Relaxed structures from a DFT study of one CH4 molecule in hydrogenated amorphous silicon, with 10% H (modelled as H12Si108)

They can include metastable forms, forms that only their symmetry keeps from distorting, and reference structures, such as a clean host or a free molecule. Many lattices were held, and may come from another functional. Learned potentials proposed many of the starting structures, and made any amorphous part.

A cell of the film with one added CH4 (1 C, 16 H and 108 Si atoms), relaxed in r2SCAN+rVV10:
125
Lattice="13.5812 -0.2064 0.2481 -0.2071 13.0532 -0.1402 0.2477 -0.1381 13.3765" pbc="T T T"
H 6.224 6.053 0.13
Si 1.163 11.107 0.062
Si 12.249 0.302 0.331
H 7.871 5.427 0.471
Si 2.143 7.116 0.645
Si 8.375 11.305 0.621
Si 4.751 9.79 0.845
H 10.358 5.122 0.997
H 2.152 3.38 1.068
H 5.716 4.068 1.064
Si 3.253 11.624 1.098
Si 4.046 0.844 1.24
Si 10.436 12.101 1.401
Si 8.161 2.078 1.845
Si 0.059 1.024 1.884
Si 2.143 2.14 1.906
Si 7.647 8.257 2.011
Si 11.729 8.514 2.03
Si 6.708 10.487 2.046
Si 3.845 7.971 2.067
Si 0.204 11.778 2.114
Si 0.33 7.539 2.262
Si 5.932 4.606 2.441
Si 10.072 5.218 2.465
Si 5.964 1.242 2.624
Si 5.788 6.884 2.838
Si 11.7 10.735 2.82
Si 9.867 0.768 2.86
Si 9.789 7.508 2.917
Si 8.14 4.081 3.097
Si 2.155 11.109 3.116
Si 2.1 8.767 3.431
Si 11.956 1.792 3.503
Si 6.247 12.25 3.54
Si 11.795 4.14 3.734
Si 0.047 5.819 3.843
Si 4.952 3.055 3.885
Si 2.636 2.963 4.044
Si 8.388 12.612 4.315
Si 2.303 5.287 4.407
Si 11.477 11.481 5.036
Si 9.543 8.271 5.094
Si 2.716 12.152 5.088
Si 5.872 6.453 5.174
Si 9.273 10.632 5.325
Si 8.558 4.46 5.462
Si 5.017 11.839 5.472
Si 12.062 0.738 5.595
Si 2.317 1.318 5.71
Si 10.726 3.889 5.815
Si 2.483 8.586 5.756
Si 5.407 4.164 5.927
Si 12.905 6.649 6.086
Si 8.024 6.665 6.065
Si 8.322 0.903 6.332
Si 11.504 8.419 6.416
Si 4.636 7.917 6.479
Si 12.84 10.394 6.515
Si 1.653 10.666 6.514
Si 5.693 9.927 6.623
Si 0.244 1.545 6.765
Si 10.399 1.821 6.799
Si 7.25 2.99 6.753
Si 2.011 5.218 6.768
Si 1.146 7.362 7.166
Si 7.916 10.261 7.234
Si 12.037 4.942 7.355
Si 0.331 3.807 7.525
Si 4.991 12.776 7.64
Si 3.465 1.227 7.732
Si 4.063 4.812 7.768
Si 8.12 12.418 7.961
Si 7.533 6.578 8.398
Si 12.163 11.464 8.49
Si 5.106 6.763 8.567
Si 10.806 8.164 8.635
Si 4.653 10.651 8.617
Si 2.316 10.742 8.782
Si 8.519 8.651 8.882
Si 7.146 2.605 9.082
Si 4.07 2.944 9.13
Si 0.953 8.758 9.137
Si 10.123 12.498 9.055
Si 13.612 0.312 9.152
Si 10.454 1.833 9.19
Si 11.185 5.959 9.262
Si 2.247 0.119 9.435
Si 6.728 0.377 9.365
H 5.704 3.202 9.546
Si 12.35 9.492 9.719
Si 0.254 3.962 9.86
Si 9.044 5.39 9.935
Si 12.413 1.951 10.415
Si 8.859 3.093 10.555
Si 5.711 10.46 10.743
H 0.354 12.43 10.73
Si 4.624 6.899 10.943
Si 7.998 9.61 10.943
Si 3.17 1.778 10.981
Si 12.793 5.683 10.959
Si 1.03 7.409 11.036
Si 9.633 11.375 11.024
H 9 6.303 11.107
H 5.869 6.192 11.338
Si 6.135 12.68 11.384
Si 1.851 3.648 11.533
Si 11.642 10.256 11.774
Si 2.684 5.873 11.856
Si 4.381 9.021 12.021
H 12.192 5.239 12.25
Si 13.408 11.694 12.265
Si 8.289 12.77 12.323
Si 4.916 1.247 12.442
H 7.202 4.696 12.437
H 5.753 2.494 12.466
H 7.823 6.37 12.467
H 11.326 7.237 12.504
Si 11.535 1.96 12.637
H 0.928 3.443 12.693
Si 2.018 8.858 12.651
Si 9.158 1.959 12.797
C 7.405 5.567 13.066
Si 11.044 8.519 13.209
Si 8.7 8.932 13.181
H 12.038 3.217 13.269

A cell of the film with one added CH4 (1 C, 16 H and 108 Si atoms), relaxed in r2SCAN+rVV10:
125
Lattice="13.5812 -0.2064 0.2481 -0.2071 13.0532 -0.1402 0.2477 -0.1381 13.3765" pbc="T T T"
Si 1.309 11.14 0.078
Si 12.394 0.338 0.354
Si 8.517 11.346 0.639
Si 2.284 7.146 0.678
Si 4.897 9.832 0.869
H 5.968 4.25 0.983
H 8.039 5.747 0.989
H 2.294 3.417 1.084
H 10.64 5.114 1.094
Si 3.396 11.661 1.119
Si 4.187 0.881 1.255
Si 10.581 12.136 1.421
Si 8.311 2.111 1.85
Si 0.201 1.062 1.907
Si 2.284 2.179 1.925
Si 7.797 8.317 2.042
Si 3.987 8.013 2.087
Si 11.878 8.548 2.051
Si 6.852 10.541 2.07
Si 0.347 11.813 2.129
Si 0.474 7.57 2.299
Si 6.122 4.687 2.407
Si 10.269 5.236 2.536
Si 6.112 1.288 2.628
Si 11.844 10.77 2.84
Si 10.013 0.804 2.878
Si 5.939 6.948 2.852
Si 9.944 7.536 2.938
Si 8.311 4.106 3.119
Si 2.296 11.146 3.137
Si 12.1 1.825 3.533
Si 2.247 8.803 3.459
Si 6.388 12.301 3.562
Si 5.105 3.127 3.839
Si 11.962 4.167 3.82
Si 0.203 5.859 3.896
Si 2.792 3.013 4.056
Si 8.533 12.647 4.332
Si 2.459 5.334 4.444
Si 9.696 8.308 5.107
Si 11.622 11.513 5.058
Si 2.853 12.19 5.108
Si 6.009 6.497 5.18
Si 9.416 10.666 5.342
Si 8.703 4.483 5.484
Si 5.154 11.867 5.487
Si 12.207 0.768 5.62
Si 2.472 1.365 5.724
Si 2.631 8.621 5.784
Si 10.869 3.923 5.881
Si 5.549 4.204 5.909
Si 8.166 6.699 6.05
Si 13.041 6.678 6.139
Si 8.466 0.935 6.351
Si 11.643 8.452 6.447
Si 4.781 7.944 6.518
Si 12.981 10.425 6.537
Si 1.795 10.702 6.537
Si 5.835 9.957 6.64
Si 0.394 1.593 6.78
Si 10.544 1.845 6.83
Si 7.376 3.014 6.758
Si 2.152 5.257 6.801
Si 1.292 7.402 7.197
Si 8.058 10.291 7.251
Si 12.16 4.989 7.429
Si 0.466 3.852 7.559
Si 3.612 1.256 7.75
Si 5.129 12.796 7.656
Si 4.213 4.837 7.773
Si 8.26 12.448 7.979
Si 7.681 6.601 8.37
Si 12.307 11.502 8.508
Si 5.269 6.769 8.605
Si 4.793 10.673 8.636
Si 10.944 8.206 8.667
Si 2.457 10.776 8.804
Si 0.177 0.557 8.915
Si 8.655 8.676 8.896
Si 7.271 2.622 9.086
Si 4.217 2.975 9.143
Si 10.263 12.525 9.075
Si 10.594 1.857 9.213
Si 1.095 8.795 9.166
Si 11.301 6.012 9.341
Si 6.861 0.396 9.382
Si 2.39 0.153 9.452
H 5.846 3.232 9.572
Si 12.495 9.534 9.742
Si 0.392 4.002 9.893
Si 9.132 5.416 9.929
Si 12.556 1.983 10.432
Si 8.985 3.115 10.554
H 0.495 12.474 10.749
Si 5.851 10.481 10.762
Si 3.311 1.813 10.995
Si 12.937 5.721 11.011
Si 4.809 6.894 11.009
Si 8.137 9.632 10.961
Si 9.771 11.397 11.038
H 8.884 6.338 11.065
Si 1.182 7.443 11.062
Si 6.27 12.703 11.402
H 6.037 6.178 11.477
Si 1.992 3.678 11.56
Si 11.787 10.297 11.796
Si 2.832 5.902 11.887
Si 4.536 9.038 12.051
H 12.363 5.276 12.314
Si 13.554 11.734 12.285
Si 8.428 12.794 12.333
Si 5.057 1.278 12.456
H 5.9 2.521 12.477
H 11.466 7.282 12.524
Si 11.677 1.989 12.649
H 1.072 3.465 12.72
Si 2.168 8.886 12.679
Si 9.302 1.977 12.801
H 8.212 4.581 12.923
H 7.607 6.255 12.855
H 9.365 5.94 12.999
Si 11.189 8.565 13.233
Si 8.842 8.973 13.205
H 12.17 3.249 13.281
C 8.369 5.601 13.281

A cell of the film with one added CH4 (1 C, 16 H and 108 Si atoms), relaxed in r2SCAN+rVV10:
125
Lattice="13.5812 -0.2064 0.2481 -0.2071 13.0532 -0.1402 0.2477 -0.1381 13.3765" pbc="T T T"
Si 1.093 11.196 0.031
Si 12.178 0.408 0.3
Si 8.316 11.367 0.584
Si 2.075 7.227 0.673
Si 4.69 9.878 0.817
H 5.816 4.395 0.853
H 2.167 3.41 0.966
H 10.275 5.202 0.994
H 12.847 3.667 1.07
C 13.305 4.654 1.083
Si 3.187 11.698 1.067
Si 3.983 0.906 1.197
H 12.565 5.396 1.382
Si 10.368 12.197 1.364
H 0.573 4.862 1.516
Si 8.091 2.162 1.8
Si 2.09 2.209 1.851
Si 7.591 8.343 1.982
Si 11.666 8.617 2.03
Si 6.646 10.575 2.008
Si 13.565 0.926 2.104
Si 3.789 8.085 2.07
Si 0.131 11.877 2.082
Si 5.921 4.771 2.301
Si 0.276 7.676 2.32
Si 9.994 5.311 2.462
Si 5.898 1.334 2.573
Si 9.795 0.86 2.827
Si 5.739 7.008 2.821
Si 11.626 10.841 2.796
Si 9.723 7.601 2.905
Si 8.069 4.173 3.049
Si 2.086 11.214 3.09
Si 2.055 8.886 3.443
Si 11.878 1.901 3.489
Si 6.175 12.339 3.503
Si 4.888 3.202 3.739
Si 11.701 4.251 3.783
Si 2.574 3.077 3.974
Si 13.525 5.747 4.157
Si 8.319 12.685 4.275
Si 2.208 5.39 4.393
Si 11.402 11.571 5.014
Si 9.471 8.345 5.088
Si 2.638 12.245 5.062
Si 5.811 6.547 5.157
Si 9.199 10.709 5.3
Si 8.455 4.529 5.422
Si 4.94 11.908 5.43
Si 11.984 0.827 5.568
Si 2.252 1.424 5.641
Si 10.618 3.98 5.835
Si 5.327 4.252 5.833
Si 2.421 8.672 5.761
Si 7.956 6.732 6.064
Si 12.804 6.735 6.16
Si 8.244 0.97 6.291
Si 11.417 8.516 6.422
Si 4.568 7.984 6.494
Si 12.766 10.477 6.49
Si 1.58 10.754 6.493
Si 5.62 9.998 6.586
Si 0.179 1.65 6.716
Si 7.143 3.043 6.683
Si 10.312 1.896 6.774
Si 1.921 5.299 6.753
Si 1.082 7.45 7.172
Si 7.837 10.339 7.207
Si 11.887 5.036 7.413
Si 0.215 3.908 7.506
Si 4.913 12.834 7.601
Si 3.397 1.298 7.658
Si 3.995 4.882 7.71
Si 8.042 12.496 7.931
Si 7.468 6.636 8.405
Si 12.097 11.545 8.463
Si 5.052 6.802 8.586
Si 10.72 8.262 8.64
Si 4.58 10.709 8.583
Si 2.248 10.817 8.757
Si 8.434 8.73 8.86
Si 7.066 2.671 9.012
Si 4.064 2.999 9.041
Si 10.05 12.572 9.024
Si 13.56 0.39 9.091
Si 0.888 8.837 9.142
Si 10.376 1.906 9.152
Si 6.64 0.447 9.33
Si 11.041 6.071 9.338
Si 2.193 0.188 9.373
H 5.675 3.328 9.489
Si 12.286 9.581 9.708
Si 0.177 4.036 9.842
Si 8.893 5.472 10.041
Si 12.346 2.005 10.348
Si 8.762 3.142 10.513
Si 5.63 10.51 10.711
H 0.287 12.534 10.7
Si 3.187 1.825 10.868
Si 12.722 5.764 10.948
Si 7.925 9.682 10.92
Si 4.604 6.918 10.999
Si 0.982 7.47 11.034
Si 9.56 11.446 10.991
H 8.631 6.237 11.304
Si 6.052 12.728 11.345
Si 1.851 3.658 11.425
H 5.85 6.242 11.492
Si 11.578 10.353 11.759
Si 2.626 5.921 11.877
Si 4.313 9.074 12.007
H 12.088 5.335 12.223
Si 13.343 11.799 12.237
Si 8.4 -0.237 12.425
Si 4.861 1.311 12.404
H 5.709 2.549 12.426
Si 11.4 1.984 12.528
H 0.99 3.19 12.54
H 11.308 7.332 12.5
Si 1.95 8.936 12.641
Si 9.04 1.999 12.737
H 11.8 3.313 13.049
Si 8.644 8.982 13.144
H 0.315 4.973 13.213
Si 10.997 8.611 13.198

A cell of the film with one added CH4 (1 C, 16 H and 108 Si atoms), relaxed in r2SCAN+rVV10:
125
Lattice="13.2892 -0.4095 0.0703 -0.408 13.0607 -0.1195 0.0644 -0.1199 13.4596" pbc="T T T"
Si 1.004 12.86 -0.005
Si 10.604 8.296 0.43
Si 4.319 8.366 0.399
Si 9.893 10.553 0.357
Si 4.526 11.734 0.457
Si 6.631 12.684 0.47
Si 1.471 3.192 0.789
Si 8.899 6.664 0.799
Si 7.592 10.56 0.77
Si 3.585 0.489 0.881
Si 9.895 2.318 0.921
Si 4.285 6.096 0.979
Si 7.545 1.923 1.177
Si 10.233 4.647 1.443
Si 12.628 4.775 1.463
Si 0.437 1.251 1.662
Si 1.465 9.905 1.94
Si 3.847 10.065 1.972
Si 11.444 1.035 2.169
Si 10.738 11.73 2.207
Si 11.563 8.35 2.541
Si 2.127 4.014 2.889
Si 7.917 7.373 2.853
Si 12.614 10.396 2.86
Si 6.371 3.144 3.018
Si 3.207 6.075 3.018
Si 7.424 9.806 2.976
Si 12.847 6.47 3.056
Si 1.663 7.844 3.136
Si 3.728 0.545 3.221
Si 4.063 2.802 3.659
Si 1.49 0.6 3.77
Si 10.141 4.237 3.785
Si 5.256 10.069 3.849
Si 6.804 5.442 3.868
Si 9.15 11.258 3.92
Si 11.524 2.37 4.121
Si 9.855 7.888 4.07
Si 0.406 3.549 4.52
Si 11.159 6.086 4.732
Si 0.019 11.875 4.693
Si 4.252 12.047 4.651
Si 4.769 6.201 4.81
Si 7.292 2.153 5.014
H 2.973 11.349 5.039
Si 8.799 0.189 5.245
Si 8.302 4.264 5.244
Si 2.285 8.478 5.32
Si 4.727 8.453 5.483
Si 9.891 9.675 5.523
Si 1.341 1.821 5.812
Si 13.133 5.04 5.796
Si 10.857 1.115 5.978
Si 3.582 2.93 6.012
Si 0.862 10.173 6.002
Si 12.745 -0.217 6.56
Si 3.531 5.229 6.6
Si 1.642 6.617 6.567
Si 5.419 -0.198 6.849
Si 5.681 2.084 6.802
Si 7.984 10.054 6.826
Si 11.923 9.39 6.869
Si 11.275 5.572 7.04
Si 7.261 12.298 6.956
Si 8.982 5.142 7.328
Si 6.264 8.561 7.412
Si 1.737 10.974 7.98
Si 10.417 1.744 8.182
Si 11.913 7.467 8.201
Si 11.737 11.264 8.239
H 1.067 4.14 8.298
H 0.932 12.192 8.302
Si 7.478 6.689 8.415
Si 3.883 11.736 8.438
Si 9.452 10.87 8.47
Si 0.831 7.34 8.619
Si 9.093 -0.034 8.864
H 0.556 2.536 8.881
Si 6.728 2.719 8.863
Si 8.95 3.42 8.916
Si 3.919 5.376 8.947
H 11.648 1.651 9.012
C 0.559 3.605 9.104
Si 5.267 9.935 9.06
H 12.822 3.558 9.258
Si 6.143 4.953 9.343
H 3.211 4.139 9.372
Si 1.58 9.28 9.596
H 0.805 6.263 9.652
H 3.309 2.398 10.006
H 1.087 3.784 10.043
H 11.169 5.326 10.039
Si 10.956 6.8 10.232
Si 8.736 7.457 10.34
Si 8.905 9.798 10.428
Si 3.701 9.036 10.471
Si 2.939 12.504 10.546
Si 12.296 11.233 10.574
H 0.856 1.467 10.878
Si 6.237 1.652 10.931
Si 3.803 6.786 10.898
Si 6.685 10.446 10.865
Si 3.94 1.631 11.116
Si 9.404 0.054 11.203
Si 1.125 0.053 11.259
Si 9.078 3.721 11.312
Si 0.068 9.725 11.333
Si 5.79 5.701 11.509
Si 6.796 12.702 11.6
Si 10.248 11.238 11.676
H 11.856 2.039 11.822
H 9.677 5.002 11.78
H 0.348 5.257 11.843
Si 10.383 1.963 12.089
Si 3.459 10.752 12.057
Si 12.117 7.507 12.157
Si 7.565 7.003 12.364
Si 7.183 3.021 12.628
Si 6.39 9.035 12.767
H 0.84 3.574 13.031
Si 0.275 6.254 12.964
Si 2.649 6.768 12.96
Si 5.243 4.203 13.211
Si 1.381 10.435 13.152
Si 3.641 2.46 13.272

A cell of the film with one added CH4 (1 C, 16 H and 108 Si atoms), relaxed in r2SCAN+rVV10:
125
Lattice="13.2892 -0.4095 0.0703 -0.408 13.0607 -0.1195 0.0644 -0.1199 13.4596" pbc="T T T"
Si 1.068 12.751 0.02
Si 6.664 12.596 0.275
Si 4.617 11.535 0.401
Si 10.043 10.636 0.506
Si 10.701 8.298 0.592
Si 8.955 6.634 0.677
Si 7.734 10.563 0.721
Si 9.535 2.363 0.824
Si 1.708 2.992 0.846
Si 4.285 5.978 0.904
Si 2.252 8.724 0.883
Si 3.65 0.27 0.977
Si 5.569 7.948 1.062
Si 12.412 4.819 1.34
Si 10.054 4.606 1.401
H 0.006 9.837 1.576
Si 0.432 1.169 1.661
Si 4.212 9.674 1.778
Si 7.652 1.276 1.901
Si 11.447 1.263 2.071
H 1.355 10.822 2.263
H -0.319 11.409 2.285
Si 7.385 7.095 2.389
C 0.308 10.523 2.363
Si 10.228 12.148 2.368
Si 10.851 8.562 2.929
Si 2.208 3.873 2.953
Si 3.277 5.928 3.011
Si 1.752 7.703 2.975
Si 7.316 10.507 3.068
Si 6.305 2.917 3.162
Si 13.097 6.016 3.17
Si 3.596 0.396 3.312
H 0.176 10.016 3.316
Si 8.106 12.682 3.273
Si 6.724 5.268 3.724
Si 8.648 8.659 3.658
Si 1.34 0.541 3.822
Si 4.032 2.615 3.776
Si 10.15 4.475 3.753
Si 5.147 10.119 3.858
Si 11.043 10.706 4.032
Si 11.549 2.546 4.065
Si 11.094 6.615 4.292
Si 0.459 3.488 4.556
Si 4.805 6.139 4.796
Si 4.15 12.021 4.781
Si -0.253 11.955 4.862
Si 2.278 8.514 5.149
Si 8.319 4.467 5.209
Si 7.271 2.403 5.291
H 2.882 11.418 5.316
Si 4.769 8.421 5.413
Si 8.775 0.577 5.485
Si 13.11 5.157 5.464
Si 9.785 9.55 5.614
Si 1.341 1.785 5.905
Si 0.755 10.131 5.947
Si 10.94 1.33 6.005
Si 3.542 2.914 6.102
Si 1.64 6.623 6.361
Si 3.508 5.243 6.581
Si 11.199 6.064 6.573
Si 12.749 -0.076 6.738
Si 5.456 -0.152 6.905
Si 7.991 10.267 6.869
Si 5.616 2.153 6.966
Si 11.871 9.303 6.963
Si 7.318 12.487 7.089
Si 9.04 5.363 7.225
Si 6.315 8.652 7.336
Si 1.769 10.825 7.925
Si 10.555 1.951 8.213
Si 12.053 7.415 8.245
Si 7.486 6.782 8.338
Si 11.766 11.27 8.259
H 0.938 11.999 8.342
Si 3.902 11.675 8.412
Si 0.95 7.187 8.491
Si 9.482 10.95 8.528
Si 9.033 3.609 8.812
Si 9.279 0.106 8.925
Si 6.81 2.84 8.899
H 11.818 2.027 9.013
Si 3.878 5.396 8.958
Si 5.31 9.887 9.056
Si 6.138 5.049 9.306
H 3.167 4.144 9.369
H 0.935 6.009 9.414
Si 1.665 9.107 9.536
H 11.294 5.256 10.027
H 3.447 2.462 10.132
Si 11.046 6.72 10.22
Si 8.854 7.459 10.196
Si 3.777 8.954 10.476
Si 9.008 9.8 10.467
Si 3.041 12.506 10.49
Si 12.377 11.172 10.577
Si 6.764 10.409 10.844
H 0.91 1.416 10.925
Si 6.443 1.757 10.983
Si 3.853 6.725 11.008
Si 4.132 1.594 11.131
Si 9.547 0.054 11.246
Si 9.144 3.846 11.198
Si 0.136 9.62 11.244
Si 1.224 -0.007 11.266
Si 5.869 5.588 11.547
Si 6.9 12.71 11.456
H 0.123 5.026 11.71
H 9.905 5.007 11.743
Si 10.36 11.219 11.761
H 11.858 2.083 12.022
Si 3.544 10.737 11.957
Si 10.359 2.039 12.095
Si 7.747 6.897 12.18
Si 12.168 7.458 12.204
Si 7.494 3.059 12.731
Si 6.72 8.921 12.743
Si 0.239 6.024 12.816
Si 2.547 6.639 13.005
Si 1.486 10.344 12.998
Si 3.835 2.261 13.334
H 0.966 3.654 13.33
Si 5.411 4.045 13.318

A cell of the film with one added CH4 (1 C, 16 H and 108 Si atoms), relaxed in r2SCAN+rVV10:
125
Lattice="13.2892 -0.4095 0.0703 -0.408 13.0607 -0.1195 0.0644 -0.1199 13.4596" pbc="T T T"
H 2.166 3.324 -0.009
Si 1.388 -0.001 0.051
Si 9.913 10.644 0.32
Si 10.532 8.363 0.395
Si 4.328 8.486 0.364
Si 4.477 11.885 0.39
Si 6.602 12.77 0.386
Si 7.62 10.696 0.674
Si 3.545 0.678 0.811
Si 8.805 6.791 0.937
Si 9.838 2.34 0.98
Si 4.261 6.207 0.985
Si 7.5 1.957 1.153
Si 12.556 4.827 1.161
Si 0.948 3.548 1.395
Si 10.159 4.678 1.456
Si 0.38 1.295 1.75
Si 1.498 10.066 1.937
Si 3.892 10.196 1.957
Si 10.733 11.777 2.198
Si 11.393 1.072 2.259
Si 11.51 8.387 2.487
Si 12.87 6.493 2.775
Si 12.604 10.433 2.836
Si 1.641 7.882 2.893
Si 7.49 10.002 2.867
Si 6.382 3.079 3.033
Si 3.287 6.229 3.086
Si 3.723 0.585 3.155
Si 2.206 4.164 3.208
Si 7.777 7.538 3.174
Si 4.084 2.803 3.709
Si 1.52 0.541 3.796
Si 10.319 4.408 3.815
Si 6.784 5.338 3.797
Si 5.355 10.14 3.817
Si 9.175 11.379 3.926
Si 9.882 7.952 4.116
Si 11.613 2.476 4.18
Si 4.29 12.083 4.613
Si 11.418 6.313 4.74
Si -0.047 11.864 4.713
Si 0.436 3.639 4.827
Si 4.852 6.213 4.843
Si 7.416 2.231 5.02
Si 0.675 7.815 5.016
H 2.997 11.417 5.01
Si 6.086 8.195 5.054
Si 8.406 4.379 5.215
Si 8.882 0.284 5.288
Si 9.923 9.795 5.504
H 3.098 8.346 5.566
Si 1.454 1.769 5.808
Si 0.604 10.015 5.912
Si 10.918 1.239 6.042
Si 3.642 2.972 6.05
H 3.919 9.599 6.502
Si 12.81 -0.109 6.584
Si 3.481 5.294 6.567
Si 1.316 6.197 6.64
C 3.43 8.629 6.567
Si 5.451 -0.12 6.805
Si 5.762 2.165 6.794
H 4.122 7.884 6.949
Si 8.147 10.218 6.917
Si 13.076 4.057 7.011
Si 11.352 5.666 6.96
Si 11.791 9.54 6.979
Si 7.299 12.403 6.98
Si 9.064 5.292 7.3
H 2.589 8.664 7.253
Si 6.571 8.621 7.376
Si 1.718 10.866 7.819
H 0.885 12.1 8.007
Si 10.502 1.889 8.241
Si 11.889 7.54 8.213
Si 11.789 11.45 8.277
Si 3.843 11.743 8.318
Si 7.569 6.749 8.446
Si 9.525 11.077 8.536
Si 0.8 7.35 8.614
Si 6.792 2.844 8.838
Si 9.11 0.146 8.885
Si 9.013 3.566 8.91
Si 3.849 5.458 8.923
Si 5.303 9.972 8.953
H 11.727 1.808 9.092
Si 6.105 5.056 9.301
H 3.052 4.275 9.369
Si 1.566 9.309 9.573
H 0.69 6.298 9.675
H 3.378 2.457 9.791
H 11.192 5.371 10.093
Si 10.968 6.848 10.231
Si 8.772 7.533 10.373
Si 3.72 9.133 10.403
Si 8.936 9.888 10.42
Si 2.91 12.557 10.417
Si 12.325 11.345 10.576
H 0.863 1.595 10.71
Si 6.689 10.517 10.789
Si 3.979 1.677 10.905
Si 6.282 1.742 10.871
Si 3.813 6.893 10.863
Si 1.128 0.201 11.181
Si 9.42 0.154 11.22
Si 9.065 3.829 11.329
Si 0.085 9.832 11.324
Si 5.815 5.836 11.464
Si 7.204 -0.284 11.647
H 0.411 5.362 11.665
Si 10.276 11.336 11.662
H 9.662 5.093 11.843
H 11.826 2.152 11.912
Si 3.45 10.858 11.984
Si 10.349 2.062 12.144
Si 12.095 7.625 12.133
Si 7.589 7.09 12.386
Si 7.149 3.103 12.625
Si 6.413 9.128 12.722
Si 0.321 6.361 12.779
Si 2.673 6.878 12.932
Si 3.691 2.584 13.032
Si 1.385 10.605 13.134
Si 5.241 4.363 13.164

A cell of the film with one added CH4 (1 C, 16 H and 108 Si atoms), relaxed in r2SCAN+rVV10:
125
Lattice="13.2892 -0.4095 0.0703 -0.408 13.0607 -0.1195 0.0644 -0.1199 13.4596" pbc="T T T"
Si 0.92 13.018 -0.052
H 2.131 3.336 0.007
Si 9.86 10.515 0.342
Si 10.59 8.26 0.413
Si 4.28 8.435 0.359
Si 4.434 11.889 0.421
Si 6.598 12.674 0.465
Si 3.499 0.696 0.748
Si 8.912 6.607 0.773
Si 7.565 10.544 0.756
Si 9.854 2.218 0.937
Si 4.254 6.161 0.978
Si 7.507 1.895 1.162
Si 12.59 4.87 1.237
Si 0.85 3.477 1.415
Si 10.198 4.54 1.427
Si 0.327 1.217 1.773
Si 1.437 9.935 1.898
Si 3.801 10.169 1.91
Si 10.694 11.629 2.232
Si 11.345 0.927 2.263
Si 11.552 8.247 2.517
Si 7.92 7.318 2.817
Si 7.406 9.735 2.929
Si 12.596 10.307 2.871
Si 6.403 3.1 3.02
Si 3.222 6.091 3.028
Si 12.894 6.381 3.006
Si 1.638 7.832 3.019
Si 3.736 0.633 3.069
Si 2.154 4.056 3.184
Si 4.102 2.812 3.708
Si 1.541 0.477 3.768
Si 10.219 4.231 3.785
Si 6.868 5.364 3.821
Si 5.23 10.01 3.754
Si 9.111 11.171 3.939
Si 9.851 7.752 4.065
Si 11.569 2.347 4.164
Si 4.405 12.198 4.466
Si 11.317 6.051 4.677
H 3.013 11.694 4.706
Si 0.058 11.76 4.701
Si 0.408 3.521 4.794
Si 4.824 6.005 4.764
Si 7.373 2.152 5.008
Si 8.382 4.266 5.241
Si 8.818 0.143 5.254
Si 2.098 8.171 5.272
Si 4.709 8.208 5.329
Si 9.853 9.565 5.51
H 3.502 9.987 5.52
Si 1.435 1.658 5.806
Si 10.874 1.082 6
Si 3.626 2.871 6.054
Si 0.852 10.068 6.082
Si 12.776 -0.264 6.539
C 3.851 10.25 6.503
H 4.926 10.412 6.503
Si 3.525 5.17 6.593
Si 1.491 6.316 6.59
H 3.356 11.196 6.65
Si 5.42 -0.09 6.83
Si 5.777 2.154 6.794
Si -0.085 4.611 6.783
Si 7.943 10 6.81
Si 11.344 5.621 6.922
Si 11.886 9.359 6.882
Si 7.244 12.277 6.96
H 3.533 9.517 7.244
Si 9.056 5.201 7.314
Si 6.225 8.493 7.407
Si 1.636 11.1 8.095
Si 10.463 1.744 8.201
Si 11.964 7.438 8.196
Si 11.69 11.258 8.211
Si 7.464 6.657 8.403
Si 9.413 10.862 8.439
H 0.707 12.219 8.42
Si 0.899 7.338 8.603
Si 3.811 11.963 8.572
Si 9.091 -0.026 8.854
Si 6.8 2.73 8.864
Si 9.012 3.456 8.902
Si 3.888 5.385 8.928
H 11.721 1.698 9.009
Si 5.247 10.034 9.06
Si 6.114 4.922 9.34
H 2.983 4.285 9.378
Si 1.558 9.31 9.606
H 0.82 6.305 9.685
H 3.382 2.434 9.782
H 11.192 5.304 10.063
Si 10.965 6.782 10.194
Si 8.745 7.441 10.305
Si 8.893 9.781 10.397
Si 3.685 9.129 10.464
Si 12.245 11.265 10.546
Si 2.849 12.638 10.617
H 0.758 1.564 10.75
Si 3.845 6.865 10.835
Si 6.255 1.642 10.906
Si 6.68 10.43 10.861
Si 3.952 1.735 10.964
Si 9.373 0.026 11.192
Si 1.015 0.165 11.212
Si 9.084 3.715 11.314
Si 0.042 9.784 11.326
Si 5.815 5.757 11.465
Si 6.771 12.682 11.599
H 0.393 5.267 11.676
Si 10.218 11.217 11.669
H 9.707 4.971 11.819
H 11.821 1.997 11.855
Si 3.407 10.842 12.043
Si 10.347 1.921 12.098
Si 12.096 7.545 12.108
Si 7.599 7 12.339
Si 7.157 3.027 12.624
Si 0.322 6.287 12.772
Si 6.392 9.016 12.753
Si 2.678 6.803 12.89
Si 3.647 2.639 13.057
Si 1.33 10.565 13.137
Si 5.273 4.322 13.197
